Relaxed structures: P42/mnm MgF2(100) on P3221 SiO2(10-11)

5 cells of MgF2(100) on 2 of SiO2(10-11), with [01-2] along [2-1-1-3]; the film is strained by +0.9% and −4.8% in the plane and +2.0% along its normal. The learned potential PET-MAD placed the film on the substrate, for up to three pairs of terminations. DFT then relaxed up to 6 Å on each side of the interface, with the rest of the substrate held and the rest of the film rigid, and the same atoms of each slab alone.

The interface (80 F, 40 Mg, 72 O and 36 Si atoms), relaxed in r2SCAN+rVV10:
228
Lattice="2.437 6.8404 0 -9.748 0 0 0 0 53.76" pbc="T T F"
O -5.492 2.595 7.121
O -0.618 2.595 7.121
Si -6.115 3.105 8.414
Si -1.241 3.105 8.414
O -6.097 4.836 8.613
O -1.223 4.836 8.613
O -7.676 2.795 8.801
O -2.802 2.795 8.801
Si -6.719 5.871 9.576
Si -1.845 5.871 9.576
O -8.597 0.482 9.672
O -3.723 0.482 9.672
O -5.29 2.668 9.809
O -0.416 2.668 9.809
Si -8.653 2.146 9.863
Si -3.78 2.146 9.863
O -3.141 5.514 10.418
O 1.733 5.514 10.418
O -8.117 2.411 11.37
O -3.243 2.411 11.37
Si -3.751 5.906 11.892
Si 1.123 5.906 11.892
O -6.204 0.659 11.995
O -1.33 0.659 11.995
O -5.261 5.304 11.987
O -0.387 5.304 11.987
Si -7.153 1.862 12.521
Si -2.279 1.862 12.521
O -7.673 5.252 13.008
O -2.799 5.252 13.008
O -6.204 3.045 13.067
O -1.33 3.045 13.067
Si -6.179 4.657 13.193
Si -1.305 4.657 13.193
O -8.073 1.264 13.703
O -3.199 1.264 13.703
O -5.636 5.041 14.662
O -0.762 5.041 14.662
Si -8.616 1.648 15.172
Si -3.742 1.648 15.172
O -3.767 3.26 15.298
O 1.107 3.26 15.298
O -5.219 1.033 15.367
O -0.345 1.033 15.367
Si -4.701 4.455 15.843
Si 0.173 4.455 15.843
O -7.656 1.036 16.32
O -2.782 1.036 16.32
O -3.767 5.65 16.388
O 1.107 5.65 16.388
Si -6.179 0.421 16.515
Si -1.305 0.421 16.515
O -5.636 3.869 17.025
O -0.762 3.869 17.025
O -5.636 0.805 17.983
O -0.762 0.805 17.983
Si -6.179 4.253 18.493
Si -1.305 4.253 18.493
O -6.204 5.864 18.62
O -1.33 5.864 18.62
O -7.656 3.638 18.688
O -2.782 3.638 18.688
Si -9.575 0.219 19.165
Si -4.701 0.219 19.165
O -5.219 3.641 19.642
O -0.345 3.641 19.642
O -8.641 1.414 19.71
O -3.767 1.414 19.71
Si -8.616 3.026 19.837
Si -3.742 3.026 19.837
O -3.199 6.474 20.346
O 1.675 6.474 20.346
O -8.073 3.41 21.305
O -3.199 3.41 21.305
Si -6.14 0.009 21.829
Si 1.168 6.835 21.842
O -6.171 1.625 21.9
O -1.366 1.602 21.981
O -5.157 6.203 22.077
O -0.277 6.168 22.104
Si -7.123 2.796 22.46
Si -2.305 2.806 22.498
O -2.73 6.267 22.982
O 2.165 6.27 22.984
O -6.213 3.988 23.052
O -1.357 3.979 23.07
Si -6.136 5.596 23.208
Si -1.292 5.584 23.215
O -8.058 2.122 23.598
O -3.333 2.283 23.62
O -5.607 5.925 24.705
O -0.824 5.915 24.737
Si -8.575 2.592 25.048
O 1.155 4.214 25.021
Si -3.74 2.592 25.151
O -5.214 2.023 25.436
O -0.291 2.01 25.352
O -3.69 4.213 25.366
Si 0.319 5.378 25.729
Si -4.64 5.411 25.89
O -2.753 1.727 26.065
O -7.617 2.133 26.232
O 1.273 6.529 26.269
Si -1.243 1.311 26.453
O -3.85 6.662 26.533
Si -6.189 1.482 26.606
F -0.339 4.66 27.031
F -5.545 4.779 27.059
O -1.114 1.708 27.989
F -3.469 3.275 28.01
F -8.425 0.463 28.127
O -5.828 1.847 28.122
F -1.427 6.668 28.12
Mg -2.997 1.472 28.71
Mg -6.76 0.265 29.037
Mg -4.989 3.491 29.112
Mg -0.638 5.212 29.122
Mg 0.405 1.815 29.194
F 0.676 3.823 29.562
F -4.399 5.291 29.8
F 0.031 6.776 30.044
F -7.868 1.318 30.316
F -3.637 2.446 30.288
F -5.461 0.491 30.55
F -1.863 4.63 30.542
F -6.231 3.32 30.611
F -7.258 6.022 30.627
F -0.858 1.932 30.701
Mg -7.608 4.382 31.471
Mg -3.248 5.689 31.523
Mg -1.241 0.225 31.583
Mg -2.261 2.961 31.589
Mg -6.6 1.664 31.68
F 0.71 5.359 32.413
F -2.611 1.288 32.53
F -8.014 2.755 32.491
F -3.635 4.054 32.461
F -4.57 6.772 32.514
F 0.04 0.624 33.03
F -5.297 2.001 33.028
F -0.965 3.364 33.026
F -6.302 4.727 32.994
F -1.919 6.099 32.971
Mg -3.944 0.93 33.923
Mg 0.443 2.299 33.923
Mg -4.919 3.667 33.923
Mg -0.532 5.035 33.923
Mg -5.893 6.403 33.923
F -7.923 1.236 34.828
F -3.537 2.604 34.828
F 0.85 3.972 34.828
F -4.511 5.34 34.828
F -0.125 6.709 34.828
F -5.243 0.551 35.356
F -0.857 1.919 35.356
F -6.218 3.287 35.356
F -1.831 4.655 35.356
F -7.193 6.023 35.356
Mg -1.263 0.247 36.262
Mg -6.624 1.615 36.262
Mg -2.237 2.983 36.262
Mg -7.599 4.351 36.262
Mg -3.212 5.719 36.262
F -2.644 1.31 37.167
F -8.006 2.679 37.167
F -3.619 4.047 37.167
F 0.768 5.415 37.167
F -4.594 6.783 37.167
F 0.037 0.627 37.695
F -5.324 1.995 37.695
F -0.938 3.363 37.695
F -6.299 4.731 37.695
F -1.912 6.099 37.695
Mg -3.944 0.93 38.601
Mg 0.443 2.299 38.601
Mg -4.919 3.667 38.601
Mg -0.532 5.035 38.601
Mg -5.893 6.403 38.601
F -7.923 1.236 39.505
F -3.537 2.604 39.505
F 0.85 3.972 39.505
F -4.511 5.34 39.505
F -0.125 6.709 39.505
F -5.243 0.551 40.034
F -0.857 1.919 40.034
F -6.218 3.287 40.034
F -1.831 4.655 40.034
F -7.193 6.023 40.034
Mg -1.263 0.247 40.939
Mg -6.624 1.615 40.939
Mg -2.237 2.983 40.939
Mg -7.599 4.351 40.939
Mg -3.212 5.719 40.939
F -2.659 1.307 41.834
F -8.021 2.675 41.834
F -3.634 4.043 41.834
F 0.752 5.411 41.834
F -4.609 6.779 41.834
F 0.015 0.618 42.41
F -5.346 1.986 42.41
F -0.96 3.354 42.41
F -6.321 4.722 42.41
F -1.934 6.09 42.41
Mg -3.938 0.933 43.291
Mg 0.449 2.301 43.291
Mg -4.912 3.669 43.291
Mg -0.526 5.037 43.291
Mg -5.887 6.405 43.291
F -7.871 1.255 44.157
F -3.484 2.623 44.157
F 0.902 3.991 44.157
F -4.459 5.359 44.157
F -0.072 6.728 44.157
F -5.129 0.58 44.827
F -0.742 1.948 44.827
F -6.104 3.316 44.827
F -1.717 4.684 44.827
F -7.078 6.052 44.827
Mg -1.299 0.219 45.65
Mg -6.66 1.587 45.65
Mg -2.274 2.955 45.65
Mg -7.635 4.324 45.65
Mg -3.248 5.692 45.65
F -6.766 0.011 46.659
F -2.379 1.379 46.659
F -7.74 2.747 46.659
F -3.354 4.115 46.659
F 1.033 5.483 46.659

The strained slab of P42/mnm MgF2(100) alone (80 F and 40 Mg atoms), relaxed in r2SCAN+rVV10:
120
Lattice="2.437 6.8404 0 -9.748 0 0 0 0 32" pbc="T T F"
F -9.47 0.69 6.795
F -5.082 2.058 6.794
F -0.7 3.425 6.797
F -6.063 4.793 6.798
F -1.671 6.162 6.795
Mg -3.981 0.906 7.778
Mg 0.405 2.274 7.779
Mg -4.957 3.642 7.778
Mg -0.57 5.011 7.778
Mg -5.932 6.378 7.779
F -7.815 1.264 8.605
F -3.428 2.633 8.605
F 0.96 4.001 8.604
F -4.402 5.369 8.603
F -0.015 6.737 8.604
F -5.189 0.571 9.274
F -0.802 1.938 9.274
F -6.163 3.307 9.275
F -1.777 4.675 9.274
F -7.138 6.043 9.275
Mg -1.257 0.248 10.134
Mg -6.618 1.616 10.134
Mg -2.232 2.985 10.133
Mg -7.593 4.353 10.133
Mg -3.207 5.721 10.133
F -2.666 1.302 11.021
F -8.027 2.671 11.021
F -3.64 4.039 11.021
F 0.746 5.406 11.021
F -4.615 6.775 11.021
F 0.016 0.621 11.604
F -5.346 1.989 11.604
F -0.959 3.357 11.603
F -6.32 4.725 11.604
F -1.934 6.093 11.603
Mg -3.946 0.931 12.493
Mg 0.441 2.299 12.493
Mg -4.92 3.667 12.493
Mg -0.534 5.035 12.493
Mg -5.895 6.403 12.493
F -7.925 1.237 13.397
F -3.538 2.605 13.397
F 0.848 3.973 13.397
F -4.513 5.341 13.397
F -0.126 6.709 13.397
F -5.245 0.552 13.926
F -0.858 1.92 13.926
F -6.22 3.288 13.926
F -1.833 4.656 13.926
F -7.194 6.024 13.926
Mg -1.264 0.247 14.831
Mg -6.626 1.615 14.831
Mg -2.239 2.983 14.831
Mg -7.601 4.351 14.831
Mg -3.214 5.72 14.831
F -2.646 1.311 15.737
F -8.007 2.679 15.737
F -3.621 4.047 15.737
F 0.766 5.415 15.737
F -4.595 6.783 15.737
F 0.036 0.627 16.265
F -5.326 1.996 16.265
F -0.939 3.364 16.265
F -6.301 4.732 16.265
F -1.914 6.1 16.265
Mg -3.946 0.931 17.171
Mg 0.441 2.299 17.171
Mg -4.92 3.667 17.171
Mg -0.534 5.035 17.171
Mg -5.895 6.403 17.171
F -7.925 1.237 18.075
F -3.538 2.605 18.075
F 0.848 3.973 18.075
F -4.513 5.341 18.075
F -0.126 6.709 18.075
F -5.245 0.552 18.604
F -0.858 1.92 18.604
F -6.22 3.288 18.604
F -1.833 4.656 18.604
F -7.194 6.024 18.604
Mg -1.264 0.247 19.509
Mg -6.626 1.615 19.509
Mg -2.239 2.983 19.509
Mg -7.601 4.351 19.509
Mg -3.214 5.72 19.509
F -2.661 1.307 20.403
F -8.023 2.675 20.403
F -3.636 4.044 20.403
F 0.751 5.412 20.403
F -4.611 6.78 20.403
F 0.013 0.619 20.98
F -5.348 1.987 20.98
F -0.961 3.355 20.98
F -6.323 4.723 20.98
F -1.936 6.091 20.98
Mg -3.939 0.933 21.86
Mg 0.447 2.301 21.86
Mg -4.914 3.669 21.86
Mg -0.527 5.037 21.86
Mg -5.889 6.405 21.86
F -7.872 1.256 22.727
F -3.486 2.624 22.727
F 0.901 3.992 22.727
F -4.461 5.36 22.727
F -0.074 6.728 22.727
F -5.13 0.58 23.396
F -0.744 1.948 23.396
F -6.105 3.316 23.396
F -1.719 4.684 23.396
F -7.08 6.053 23.396
Mg -1.3 0.22 24.22
Mg -6.662 1.588 24.22
Mg -2.275 2.956 24.22
Mg -7.637 4.324 24.22
Mg -3.25 5.692 24.22
F -6.767 0.011 25.229
F -2.381 1.379 25.229
F -7.742 2.748 25.229
F -3.355 4.116 25.229
F 1.031 5.484 25.229

The interface (80 F, 40 Mg, 72 O and 36 Si atoms), relaxed in r2SCAN+rVV10:
228
Lattice="2.437 6.8404 0 -9.748 0 0 0 0 51.2" pbc="T T F"
O -6.531 0.142 6.564
O -1.657 0.142 6.564
O -6.568 5.485 6.711
O -1.694 5.485 6.711
Si -2.732 6.693 7.175
Si 2.142 6.693 7.175
O -8.046 3.316 7.296
O -3.172 3.316 7.296
Si -6.868 4.304 7.754
Si -1.994 4.304 7.754
O -9.238 1.047 7.909
O -4.364 1.047 7.909
Si -4.204 2.579 8.302
Si 0.67 2.579 8.302
O -5.615 3.442 8.319
O -0.741 3.442 8.319
O -7.765 5.482 8.753
O -2.891 5.482 8.753
O -8.293 2.608 9.751
O -3.419 2.608 9.751
O -6.335 0.697 10.122
O -1.461 0.697 10.122
Si -3.702 5.924 10.143
Si 1.172 5.924 10.143
O -5.158 5.261 10.344
O -0.284 5.261 10.344
Si -7.229 1.904 10.761
Si -2.355 1.904 10.761
O -6.204 3.045 11.34
O -1.33 3.045 11.34
O -7.618 5.372 11.319
O -2.744 5.372 11.319
Si -6.179 4.657 11.467
Si -1.305 4.657 11.467
O -8.073 1.264 11.977
O -3.199 1.264 11.977
O -5.636 5.041 12.935
O -0.762 5.041 12.935
Si -8.616 1.648 13.445
Si -3.742 1.648 13.445
O -5.219 1.033 13.64
O -0.345 1.033 13.64
O -3.767 3.26 13.572
O 1.107 3.26 13.572
Si -4.701 4.455 14.117
Si 0.173 4.455 14.117
O -7.656 1.036 14.593
O -2.782 1.036 14.593
O -3.767 5.65 14.662
O 1.107 5.65 14.662
Si -6.179 0.421 14.788
Si -1.305 0.421 14.788
O -5.636 3.869 15.298
O -0.762 3.869 15.298
O -5.636 0.805 16.256
O -0.762 0.805 16.256
Si -6.179 4.253 16.767
Si -1.305 4.253 16.767
O -6.204 5.864 16.893
O -1.33 5.864 16.893
O -7.656 3.638 16.962
O -2.782 3.638 16.962
Si -9.575 0.219 17.438
Si -4.701 0.219 17.438
O -5.219 3.641 17.915
O -0.345 3.641 17.915
O -8.641 1.414 17.983
O -3.767 1.414 17.983
Si -8.616 3.026 18.11
Si -3.742 3.026 18.11
O -3.199 6.474 18.62
O 1.675 6.474 18.62
O -8.073 3.41 19.578
O -3.199 3.41 19.578
Si -6.091 0.048 20.117
Si -1.248 0.021 20.113
O -1.31 1.637 20.189
O -6.11 1.671 20.16
O -0.247 6.215 20.426
O -5.115 6.292 20.414
Si -2.255 2.816 20.745
Si -7.056 2.855 20.697
O 2.192 6.319 21.248
O -1.335 4.013 21.289
O -6.146 4.051 21.262
O -2.671 6.338 21.271
Si -1.257 5.608 21.538
Si -6.115 5.654 21.513
O -7.984 2.241 21.873
O -3.168 2.177 21.936
O -5.704 5.95 23.041
O -0.81 5.839 23.072
Si -3.726 2.733 23.347
Si -8.54 2.759 23.278
O -3.701 4.338 23.265
O 1.331 4.354 23.419
O -0.339 2.332 23.471
O -5.177 2.071 23.656
Si -4.659 5.342 24.146
Si 0.358 5.449 24.152
O 1.21 6.836 24.29
O -7.738 1.982 24.446
Si -1.287 1.55 24.472
O -2.716 2.245 24.536
Si -6.24 1.417 24.657
O -3.835 6.667 24.664
O -5.189 4.49 25.356
O -0.112 4.941 25.577
F -4.191 0.626 25.994
F -0.649 1.826 26.009
F -6.094 2.034 26.169
F -7.094 6.053 26.455
F -2.15 4.276 26.828
Mg -1.246 5.991 27.015
Mg -0.363 3.594 27.079
Mg -5.707 4.892 27.117
Mg -4.462 1.977 27.328
Mg -9.092 0.721 27.383
F -8.586 2.493 27.815
F -4.361 3.74 28.042
F -5.1 6.571 27.986
F -3.082 0.944 28.135
F 0.112 5.127 28.181
F -6.922 4.442 28.61
F -2.503 5.942 28.64
F -5.888 1.706 28.68
F -1.389 2.965 28.737
F -0.522 0.37 28.807
Mg -2.867 4.159 29.38
Mg -7.307 2.777 29.51
Mg -6.345 0.028 29.571
Mg 1.421 5.482 29.567
Mg -1.969 1.388 29.66
F -7.798 1.094 30.366
F -3.388 2.505 30.396
F 1.039 3.779 30.428
F -4.324 5.17 30.395
F 0.081 6.549 30.519
F -5.074 0.409 31.023
F -6.055 3.132 31.002
F -1.639 4.515 30.959
F -7.002 5.862 30.999
F -0.694 1.761 31.08
Mg -9.029 0.71 31.901
Mg -4.642 2.078 31.901
Mg -0.255 3.446 31.901
Mg -5.617 4.814 31.901
Mg -1.23 6.182 31.901
F -3.26 1.016 32.805
F -8.621 2.384 32.805
F -4.235 3.752 32.805
F 0.152 5.12 32.805
F -5.209 6.488 32.805
F -0.58 0.33 33.334
F -5.941 1.698 33.334
F -1.555 3.067 33.334
F -6.916 4.434 33.334
F -2.529 5.803 33.334
Mg -6.347 0.026 34.239
Mg -1.961 1.394 34.239
Mg -7.322 2.762 34.239
Mg -2.936 4.13 34.239
Mg 1.451 5.498 34.239
F -7.729 1.09 35.144
F -3.342 2.458 35.144
F 1.044 3.826 35.144
F -4.317 5.194 35.144
F 0.069 6.562 35.144
F -5.048 0.406 35.672
F -0.661 1.774 35.672
F -6.022 3.142 35.672
F -1.636 4.51 35.672
F -6.997 5.878 35.672
Mg -9.029 0.71 36.578
Mg -4.642 2.078 36.578
Mg -0.255 3.446 36.578
Mg -5.617 4.814 36.578
Mg -1.23 6.182 36.578
F -3.26 1.016 37.483
F -8.621 2.384 37.483
F -4.235 3.752 37.483
F 0.152 5.12 37.483
F -5.209 6.488 37.483
F -0.58 0.33 38.011
F -5.941 1.698 38.011
F -1.555 3.067 38.011
F -6.916 4.434 38.011
F -2.529 5.803 38.011
Mg -6.347 0.026 38.916
Mg -1.961 1.394 38.916
Mg -7.322 2.762 38.916
Mg -2.936 4.13 38.916
Mg 1.451 5.498 38.916
F -7.744 1.086 39.811
F -3.357 2.454 39.811
F 1.029 3.822 39.811
F -4.332 5.19 39.811
F 0.054 6.559 39.811
F -5.07 0.397 40.388
F -0.683 1.765 40.388
F -6.044 3.134 40.388
F -1.658 4.502 40.388
F -7.019 5.87 40.388
Mg -9.022 0.712 41.268
Mg -4.636 2.08 41.268
Mg -0.249 3.448 41.268
Mg -5.611 4.816 41.268
Mg -1.224 6.184 41.268
F -3.208 1.035 42.135
F -8.569 2.403 42.135
F -4.182 3.771 42.135
F 0.204 5.139 42.135
F -5.157 6.507 42.135
F -0.465 0.359 42.804
F -5.827 1.727 42.804
F -1.44 3.095 42.804
F -6.802 4.463 42.804
F -2.415 5.831 42.804
Mg -1.997 1.367 43.627
Mg -7.358 2.735 43.627
Mg -2.972 4.103 43.627
Mg 1.415 5.471 43.627
Mg -3.947 6.839 43.627
F -7.464 1.158 44.636
F -3.077 2.526 44.636
F 1.31 3.894 44.636
F -4.052 5.263 44.636
F 0.335 6.631 44.636
